Relaxed structures from a DFT study of Re on Ir's site at the 1/2⟨110⟩ 60° dislocation in Ir (Fm-3m)

They can include metastable forms and reference structures, such as a clean host or a free molecule. Learned potentials proposed many of the starting structures, and made any amorphous part.

The defect in the dipole's cell (Ir629Re), relaxed in PBEsol with the first 420 atoms held:
630
Lattice="41.2196 0 -0.6772 1.2199 26.5685 0.7014 0 0 8.1259" pbc="T T T"
Ir 29.19 1.041 -0.292
Ir 24.336 1.26 -0.314
Ir 30.854 3.17 -0.224
Ir 26.027 3.374 -0.24
Ir 32.51 5.323 -0.163
Ir 27.737 5.492 -0.171
Ir 22.82 5.698 -0.175
Ir 37.247 5.254 -0.142
Ir 34.148 7.5 -0.118
Ir 38.822 7.468 -0.115
Ir 29.502 7.641 -0.119
Ir 24.94 7.872 -0.109
Ir 20.484 8.04 -0.073
Ir 35.735 9.694 -0.085
Ir 40.367 9.702 -0.11
Ir 31.114 9.81 -0.072
Ir 26.536 10.019 -0.053
Ir 16.011 7.983 0.024
Ir 21.998 10.23 -0.01
Ir 32.693 11.983 -0.032
Ir 28.119 12.183 -0.007
Ir 23.564 12.403 0.025
Ir 29.71 14.351 0.036
Ir 17.475 10.246 0.074
Ir 19.005 12.484 0.07
Ir 25.146 14.57 0.064
Ir 15.953 14.682 0.139
Ir 20.551 14.695 0.09
Ir 31.289 16.51 0.081
Ir 26.728 16.74 0.107
Ir 22.118 16.889 0.12
Ir 12.946 10.178 0.213
Ir 14.444 12.432 0.158
Ir 11.351 14.57 0.23
Ir 28.342 18.902 0.157
Ir 23.715 19.074 0.159
Ir 30.177 21.048 0.21
Ir 25.382 21.24 0.206
Ir 11.497 7.925 0.259
Ir 9.859 12.287 0.304
Ir 31.897 23.159 0.285
Ir 27.056 23.379 0.269
Ir 28.732 25.497 0.338
Ir 23.893 25.694 0.313
Ir 8.376 9.992 0.387
Ir 2.274 7.549 0.544
Ir 6.922 7.704 0.468
Ir 3.773 9.811 0.503
Ir 0.762 5.301 0.563
Ir 5.506 5.436 0.586
Ir 8.803 3.365 0.669
Ir 10.305 5.602 0.677
Ir 12.145 1.304 0.775
Ir 17.028 1.386 0.948
Ir 13.699 3.519 0.879
Ir 21.9 1.357 1.022
Ir 18.641 3.585 1.041
Ir 31.609 0.943 1.074
Ir 26.766 1.15 1.052
Ir 33.252 3.097 1.143
Ir 28.447 3.265 1.122
Ir 23.597 3.489 1.104
Ir 15.245 5.711 1.092
Ir 34.88 5.274 1.2
Ir 39.614 5.263 1.228
Ir 30.131 5.398 1.186
Ir 25.317 5.599 1.183
Ir 20.22 5.746 1.175
Ir 36.484 7.469 1.239
Ir 41.159 7.496 1.235
Ir 31.819 7.558 1.235
Ir 27.206 7.746 1.238
Ir 18.258 8.008 1.315
Ir 22.705 7.995 1.259
Ir 33.421 9.737 1.276
Ir 38.051 9.682 1.26
Ir 28.818 9.905 1.289
Ir 24.265 10.141 1.319
Ir 34.992 11.925 1.309
Ir 30.401 12.073 1.334
Ir 19.733 10.259 1.379
Ir 25.842 12.299 1.363
Ir 21.284 12.469 1.398
Ir 31.987 14.239 1.375
Ir 27.432 14.466 1.405
Ir 22.851 14.649 1.43
Ir 13.752 7.978 1.495
Ir 15.216 10.219 1.49
Ir 16.726 12.467 1.462
Ir 13.652 14.636 1.533
Ir 18.251 14.704 1.465
Ir 29.015 16.632 1.451
Ir 24.428 16.827 1.468
Ir 15.171 16.891 1.512
Ir 19.802 16.921 1.481
Ir 30.62 18.785 1.506
Ir 26.037 19 1.513
Ir 16.707 19.131 1.51
Ir 21.382 19.122 1.511
Ir 13.537 21.285 1.504
Ir 18.272 21.353 1.531
Ir 15.081 23.522 1.514
Ir 11.82 25.629 1.454
Ir 12.154 12.372 1.579
Ir 27.77 21.151 1.564
Ir 23.007 21.306 1.554
Ir 29.471 23.274 1.63
Ir 24.653 23.467 1.613
Ir 19.867 23.557 1.579
Ir 16.652 25.742 1.564
Ir 21.483 25.749 1.647
Ir 9.222 7.81 1.74
Ir 10.664 10.097 1.656
Ir 31.159 25.386 1.703
Ir 26.309 25.604 1.682
Ir 6.079 9.893 1.807
Ir 3.131 5.362 1.928
Ir 4.603 7.618 1.871
Ir 1.461 9.747 1.895
Ir 6.399 3.274 1.99
Ir 7.892 5.521 1.958
Ir 9.719 1.218 2.072
Ir 11.224 3.461 2.081
Ir 14.583 1.353 2.225
Ir 19.468 1.397 2.347
Ir 16.165 3.555 2.34
Ir 12.782 5.647 2.277
Ir 29.19 1.041 2.416
Ir 24.336 1.26 2.395
Ir 21.138 3.581 2.435
Ir 30.854 3.17 2.485
Ir 26.027 3.374 2.469
Ir 32.51 5.323 2.546
Ir 27.737 5.492 2.538
Ir 17.706 5.741 2.507
Ir 22.82 5.698 2.534
Ir 37.247 5.254 2.567
Ir 34.148 7.5 2.59
Ir 38.822 7.468 2.594
Ir 29.502 7.641 2.589
Ir 24.94 7.872 2.6
Ir 20.484 8.04 2.636
Ir 35.735 9.694 2.624
Ir 40.367 9.702 2.598
Ir 31.114 9.81 2.636
Ir 16.011 7.983 2.732
Ir 26.536 10.019 2.656
Ir 21.998 10.23 2.698
Ir 32.693 11.983 2.677
Ir 28.119 12.183 2.702
Ir 23.564 12.403 2.733
Ir 29.71 14.351 2.745
Ir 17.475 10.246 2.783
Ir 19.005 12.484 2.778
Ir 25.146 14.57 2.772
Ir 15.953 14.682 2.848
Ir 20.551 14.695 2.799
Ir 31.289 16.51 2.79
Ir 26.728 16.74 2.816
Ir 17.486 16.921 2.847
Ir 22.118 16.889 2.828
Ir 12.688 23.464 2.837
Ir 12.946 10.178 2.922
Ir 14.444 12.432 2.867
Ir 11.351 14.57 2.938
Ir 12.857 16.839 2.896
Ir 28.342 18.902 2.866
Ir 14.371 19.093 2.871
Ir 19.045 19.142 2.863
Ir 23.715 19.074 2.867
Ir 30.177 21.048 2.919
Ir 25.382 21.24 2.915
Ir 15.905 21.333 2.87
Ir 20.639 21.343 2.898
Ir 17.475 23.554 2.904
Ir 14.233 25.7 2.857
Ir 11.497 7.925 2.968
Ir 9.859 12.287 3.013
Ir 31.897 23.159 2.993
Ir 27.056 23.379 2.977
Ir 22.258 23.529 2.953
Ir 28.732 25.497 3.046
Ir 23.893 25.694 3.022
Ir 19.07 25.762 2.969
Ir 8.376 9.992 3.096
Ir 6.922 7.704 3.177
Ir 3.773 9.811 3.212
Ir 0.762 5.301 3.272
Ir 5.506 5.436 3.295
Ir 2.274 7.549 3.253
Ir 8.803 3.365 3.377
Ir 10.305 5.602 3.386
Ir 12.145 1.304 3.484
Ir 13.699 3.519 3.587
Ir 17.028 1.386 3.657
Ir 21.9 1.357 3.731
Ir 18.641 3.585 3.749
Ir 31.609 0.943 3.783
Ir 26.766 1.15 3.761
Ir 28.447 3.265 3.831
Ir 23.597 3.489 3.813
Ir 15.245 5.711 3.801
Ir 33.252 3.097 3.852
Ir 34.88 5.274 3.908
Ir 39.614 5.263 3.937
Ir 30.131 5.398 3.894
Ir 25.317 5.599 3.892
Ir 20.22 5.746 3.883
Ir 36.484 7.469 3.947
Ir 41.159 7.496 3.944
Ir 31.819 7.558 3.943
Ir 27.206 7.746 3.947
Ir 18.258 8.008 4.023
Ir 22.705 7.995 3.968
Ir 33.421 9.737 3.985
Ir 38.051 9.682 3.968
Ir 28.818 9.905 3.998
Ir 24.265 10.141 4.028
Ir 34.992 11.925 4.018
Ir 30.401 12.073 4.043
Ir 19.733 10.259 4.088
Ir 25.842 12.299 4.071
Ir 21.284 12.469 4.106
Ir 31.987 14.239 4.084
Ir 27.432 14.466 4.114
Ir 22.851 14.649 4.139
Ir 13.752 7.978 4.203
Ir 15.216 10.219 4.199
Ir 16.726 12.467 4.17
Ir 13.652 14.636 4.241
Ir 18.251 14.704 4.174
Ir 29.015 16.632 4.16
Ir 24.428 16.827 4.177
Ir 15.171 16.891 4.221
Ir 19.802 16.921 4.19
Ir 30.62 18.785 4.215
Ir 26.037 19 4.222
Ir 16.707 19.132 4.218
Ir 21.382 19.122 4.219
Ir 13.537 21.285 4.213
Ir 18.272 21.353 4.239
Ir 15.081 23.522 4.222
Ir 11.82 25.629 4.163
Ir 12.154 12.372 4.288
Ir 27.77 21.151 4.273
Ir 23.007 21.306 4.263
Ir 29.471 23.274 4.339
Ir 24.653 23.467 4.322
Ir 19.867 23.557 4.287
Ir 16.652 25.742 4.273
Ir 9.222 7.81 4.449
Ir 10.664 10.097 4.365
Ir 31.159 25.386 4.411
Ir 26.309 25.604 4.39
Ir 21.483 25.749 4.355
Ir 6.079 9.893 4.516
Ir 3.131 5.362 4.637
Ir 4.603 7.618 4.579
Ir 1.461 9.747 4.604
Ir 6.399 3.274 4.699
Ir 7.892 5.521 4.667
Ir 9.719 1.218 4.78
Ir 11.224 3.461 4.79
Ir 14.583 1.353 4.933
Ir 16.165 3.555 5.048
Ir 12.782 5.647 4.985
Ir 29.19 1.041 5.125
Ir 24.336 1.26 5.103
Ir 19.468 1.397 5.056
Ir 21.138 3.581 5.144
Ir 30.854 3.17 5.194
Ir 26.027 3.374 5.178
Ir 27.737 5.492 5.246
Ir 17.706 5.741 5.216
Ir 22.82 5.698 5.243
Ir 32.51 5.323 5.254
Ir 37.247 5.254 5.275
Ir 34.148 7.5 5.299
Ir 38.822 7.468 5.302
Ir 29.502 7.641 5.298
Ir 24.94 7.872 5.308
Ir 20.484 8.04 5.344
Ir 35.735 9.694 5.333
Ir 40.367 9.702 5.307
Ir 31.114 9.81 5.345
Ir 16.011 7.983 5.441
Ir 26.536 10.019 5.365
Ir 21.998 10.23 5.407
Ir 32.693 11.983 5.385
Ir 28.119 12.183 5.411
Ir 23.564 12.403 5.442
Ir 17.475 10.246 5.492
Ir 19.005 12.484 5.487
Ir 29.71 14.351 5.454
Ir 25.146 14.57 5.481
Ir 20.551 14.695 5.508
Ir 31.289 16.51 5.499
Ir 26.728 16.74 5.525
Ir 22.118 16.889 5.537
Ir 12.688 23.464 5.546
Ir 12.946 10.178 5.63
Ir 14.444 12.432 5.576
Ir 11.351 14.57 5.647
Ir 15.953 14.682 5.556
Ir 12.857 16.839 5.605
Ir 17.486 16.921 5.556
Ir 28.342 18.902 5.574
Ir 14.371 19.093 5.58
Ir 19.045 19.142 5.572
Ir 23.715 19.074 5.576
Ir 30.177 21.048 5.628
Ir 25.382 21.24 5.623
Ir 15.905 21.333 5.579
Ir 20.639 21.343 5.607
Ir 17.475 23.554 5.613
Ir 14.233 25.7 5.565
Ir 11.497 7.925 5.676
Ir 9.859 12.287 5.722
Ir 31.897 23.159 5.702
Ir 27.056 23.379 5.686
Ir 22.258 23.529 5.662
Ir 23.893 25.694 5.73
Ir 19.07 25.762 5.678
Ir 8.376 9.992 5.804
Ir 28.732 25.497 5.755
Ir 6.922 7.704 5.885
Ir 3.773 9.811 5.921
Ir 0.762 5.301 5.981
Ir 5.506 5.436 6.003
Ir 2.274 7.549 5.961
Ir 8.803 3.365 6.086
Ir 10.305 5.602 6.094
Ir 12.145 1.304 6.192
Ir 13.699 3.519 6.296
Ir 17.028 1.386 6.366
Ir 21.9 1.357 6.439
Ir 31.609 0.943 6.492
Ir 26.766 1.15 6.47
Ir 28.447 3.265 6.539
Ir 23.597 3.489 6.521
Ir 18.641 3.585 6.458
Ir 15.245 5.711 6.509
Ir 33.252 3.097 6.561
Ir 34.88 5.274 6.617
Ir 39.614 5.263 6.645
Ir 30.131 5.398 6.603
Ir 25.317 5.599 6.6
Ir 20.22 5.746 6.592
Ir 36.484 7.469 6.656
Ir 41.159 7.496 6.652
Ir 31.819 7.558 6.652
Ir 27.206 7.746 6.655
Ir 18.258 8.008 6.732
Ir 22.705 7.995 6.677
Ir 33.421 9.737 6.694
Ir 38.051 9.682 6.677
Ir 28.818 9.905 6.707
Ir 24.265 10.141 6.737
Ir 34.992 11.925 6.726
Ir 19.733 10.259 6.796
Ir 30.401 12.073 6.752
Ir 25.842 12.299 6.78
Ir 21.284 12.469 6.815
Ir 31.987 14.239 6.792
Ir 27.432 14.466 6.823
Ir 22.851 14.649 6.848
Ir 13.752 7.978 6.912
Ir 15.216 10.219 6.908
Ir 16.726 12.467 6.879
Ir 18.251 14.704 6.882
Ir 29.015 16.632 6.869
Ir 24.428 16.827 6.886
Ir 15.171 16.891 6.929
Ir 19.802 16.921 6.899
Ir 30.62 18.785 6.923
Ir 26.037 19 6.931
Ir 16.707 19.132 6.927
Ir 21.382 19.122 6.928
Ir 13.537 21.285 6.922
Ir 18.272 21.353 6.948
Ir 15.081 23.522 6.931
Ir 11.82 25.629 6.871
Ir 12.154 12.372 6.997
Ir 13.652 14.636 6.95
Ir 27.77 21.151 6.981
Ir 23.007 21.306 6.971
Ir 29.471 23.274 7.048
Ir 24.653 23.467 7.03
Ir 19.867 23.557 6.996
Ir 16.652 25.742 6.982
Ir 10.664 10.097 7.074
Ir 31.159 25.386 7.12
Ir 26.309 25.604 7.099
Ir 21.483 25.749 7.064
Ir 9.222 7.81 7.158
Ir 6.079 9.893 7.224
Ir 3.131 5.362 7.346
Ir 4.603 7.618 7.288
Ir 1.461 9.747 7.313
Ir 6.399 3.274 7.407
Ir 7.892 5.521 7.376
Ir 9.719 1.218 7.489
Ir 11.224 3.461 7.498
Ir 14.583 1.353 7.642
Ir 12.782 5.647 7.694
Ir 19.468 1.397 7.765
Ir 16.165 3.555 7.757
Ir 21.138 3.581 7.852
Ir 17.706 5.741 7.925
Ir 12.857 16.839 8.313
Ir 17.486 16.921 8.265
Ir 14.371 19.093 8.289
Ir 19.045 19.142 8.28
Ir 15.905 21.333 8.287
Ir 20.639 21.343 8.316
Ir 12.688 23.464 8.254
Ir 17.475 23.554 8.321
Ir 14.233 25.7 8.274
Ir 22.258 23.529 8.371
Ir 19.07 25.762 8.387
Ir 34.018 0.876 -0.265
Ir 38.845 0.856 -0.205
Ir 35.643 3.057 -0.196
Ir 40.427 3.072 -0.141
Ir 37.294 11.905 -0.061
Ir 40.35 16.377 -0.063
Ir 38.829 14.135 -0.048
Ir 34.267 14.158 0.005
Ir 35.827 16.355 0.035
Ir 41.807 18.679 0.01
Ir 37.316 18.583 0.101
Ir 32.866 18.651 0.142
Ir 35.212 20.879 0.217
Ir 40.231 20.884 0.257
Ir 36.828 23.02 0.329
Ir 6.762 14.38 0.369
Ir 41.775 23.058 0.43
Ir 38.462 25.214 0.419
Ir 33.59 25.285 0.361
Ir 5.271 12.088 0.453
Ir 2.174 14.212 0.527
Ir 3.67 16.47 0.462
Ir 2.457 0.947 0.591
Ir 3.996 3.189 0.603
Ir 0.671 11.953 0.558
Ir 7.29 1.12 0.674
Ir 36.428 0.847 1.114
Ir 38.035 3.047 1.184
Ir 3.905 20.994 1.228
Ir 2.118 25.279 1.235
Ir 39.592 11.914 1.269
Ir 36.548 14.125 1.338
Ir 41.108 14.163 1.264
Ir 38.09 16.358 1.348
Ir 33.559 16.404 1.417
Ir 39.551 18.629 1.421
Ir 5.467 23.193 1.37
Ir 6.977 25.444 1.373
Ir 35.092 18.575 1.481
Ir 12.039 19.036 1.538
Ir 8.786 21.14 1.475
Ir 10.288 23.388 1.45
Ir 9.056 14.481 1.648
Ir 10.549 16.768 1.587
Ir 7.408 18.864 1.639
Ir 32.639 20.942 1.566
Ir 37.725 20.861 1.588
Ir 7.565 12.185 1.74
Ir 5.957 16.57 1.726
Ir 39.309 23.036 1.73
Ir 34.337 23.061 1.653
Ir 36.023 25.222 1.737
Ir 4.468 14.282 1.807
Ir 40.892 25.252 1.836
Ir 0.043 0.89 1.884
Ir 1.602 3.119 1.927
Ir 2.971 12.012 1.866
Ir 1.395 16.414 1.899
Ir 2.864 18.643 1.881
Ir 4.871 1.028 1.989
Ir 1.443 20.906 2.344
Ir 34.019 0.875 2.444
Ir 38.843 0.857 2.506
Ir 35.641 3.058 2.513
Ir 40.428 3.071 2.568
Ir 37.293 11.903 2.647
Ir 40.351 16.382 2.647
Ir 3.008 23.113 2.599
Ir 38.828 14.135 2.662
Ir 34.267 14.158 2.714
Ir 35.826 16.353 2.743
Ir 41.809 18.638 2.704
Ir 4.547 25.346 2.673
Ir 37.315 18.576 2.812
Ir 6.4 21.048 2.797
Ir 11.161 21.22 2.846
Ir 7.885 23.298 2.771
Ir 9.405 25.543 2.768
Ir 32.866 18.651 2.851
Ir 9.717 18.957 2.929
Ir 35.178 20.879 2.926
Ir 8.249 16.676 3.001
Ir 40.215 20.882 2.972
Ir 36.806 23.019 3.038
Ir 6.763 14.381 3.078
Ir 5.121 18.743 3.111
Ir 41.763 23.068 3.145
Ir 38.452 25.21 3.128
Ir 33.591 25.284 3.07
Ir 5.271 12.089 3.163
Ir 2.175 14.209 3.237
Ir 3.671 16.472 3.172
Ir 2.458 0.946 3.298
Ir 3.996 3.189 3.311
Ir 0.671 11.952 3.267
Ir 7.29 1.12 3.383
Ir 36.428 0.847 3.823
Ir 38.033 3.048 3.89
Ir 3.937 20.997 3.94
Ir 2.111 25.28 3.941
Ir 39.592 11.915 3.978
Ir 36.549 14.126 4.047
Ir 41.108 14.164 3.972
Ir 33.559 16.405 4.125
Ir 38.09 16.356 4.057
Ir 39.554 18.628 4.13
Ir 5.475 23.199 4.079
Ir 6.982 25.447 4.081
Ir 35.091 18.575 4.19
Ir 12.04 19.035 4.246
Ir 8.787 21.139 4.187
Ir 10.287 23.388 4.16
Ir 10.549 16.768 4.296
Ir 7.406 18.862 4.348
Ir 32.634 20.941 4.276
Ir 37.724 20.859 4.28
Ir 7.566 12.184 4.448
Ir 9.056 14.481 4.358
Ir 5.957 16.572 4.434
Ir 39.308 23.03 4.437
Ir 34.333 23.058 4.365
Ir 36.022 25.221 4.449
Ir 4.468 14.282 4.515
Ir 40.885 25.252 4.525
Ir 0.043 0.889 4.594
Ir 1.602 3.119 4.635
Ir 2.971 12.012 4.575
Ir 1.394 16.419 4.613
Ir 2.861 18.655 4.586
Ir 4.874 1.03 4.698
Ir 1.492 20.946 5.117
Ir 34.018 0.875 5.153
Ir 38.845 0.855 5.217
Ir 35.642 3.057 5.221
Ir 40.428 3.071 5.277
Ir 3.03 23.136 5.298
Ir 37.294 11.904 5.356
Ir 38.829 14.135 5.37
Ir 34.268 14.158 5.422
Ir 40.352 16.39 5.359
Ir 41.817 18.676 5.413
Ir 4.557 25.354 5.385
Ir 35.826 16.354 5.452
Ir 37.316 18.581 5.521
Ir 6.399 21.05 5.495
Ir 7.882 23.299 5.481
Ir 9.405 25.544 5.477
Ir 32.866 18.651 5.56
Ir 9.716 18.958 5.638
Ir 35.204 20.878 5.635
Ir 11.163 21.22 5.554
Ir 8.248 16.676 5.709
Ir 40.254 20.888 5.686
Ir 36.826 23.016 5.748
Ir 6.762 14.381 5.787
Ir 5.116 18.746 5.824
Ir 38.459 25.213 5.835
Ir 33.591 25.284 5.78
Ir 5.271 12.087 5.871
Ir 2.174 14.212 5.945
Ir 3.672 16.466 5.875
Ir 41.794 23.065 5.876
Ir 2.458 0.948 6.006
Ir 3.997 3.19 6.02
Ir 0.671 11.953 5.976
Ir 7.291 1.12 6.091
Ir 36.429 0.847 6.531
Ir 38.033 3.05 6.6
Ir 3.89 20.999 6.645
Ir 39.591 11.914 6.686
Ir 41.109 14.166 6.68
Ir 2.123 25.288 6.651
Ir 36.548 14.125 6.755
Ir 33.559 16.404 6.834
Ir 38.09 16.357 6.765
Ir 39.557 18.617 6.833
Ir 5.458 23.195 6.791
Ir 6.978 25.445 6.79
Ir 35.091 18.575 6.898
Ir 8.784 21.14 6.897
Ir 10.286 23.387 6.869
Ir 10.549 16.768 7.004
Ir 12.04 19.036 6.955
Ir 32.633 20.939 6.984
Ir 37.766 20.858 6.995
Ir 9.056 14.482 7.066
Ir 5.956 16.571 7.141
Ir 7.405 18.865 7.056
Ir 39.302 23.042 7.145
Ir 34.335 23.056 7.072
Ir 7.566 12.185 7.156
Ir 4.468 14.282 7.224
Ir 36.023 25.221 7.155
Ir 40.901 25.24 7.243
Ir 0.044 0.889 7.302
Ir 1.602 3.118 7.344
Ir 2.972 12.01 7.284
Ir 1.396 16.419 7.318
Ir 2.865 18.663 7.308
Ir 4.873 1.03 7.407
Re 1.44 20.91 7.773
Ir 2.97 23.094 8.007
Ir 4.564 25.36 8.095
Ir 6.372 21.049 8.205
Ir 7.877 23.295 8.188
Ir 9.402 25.542 8.186
Ir 9.715 18.959 8.346
Ir 11.165 21.221 8.262
Ir 8.248 16.677 8.418
Ir 5.122 18.736 8.532
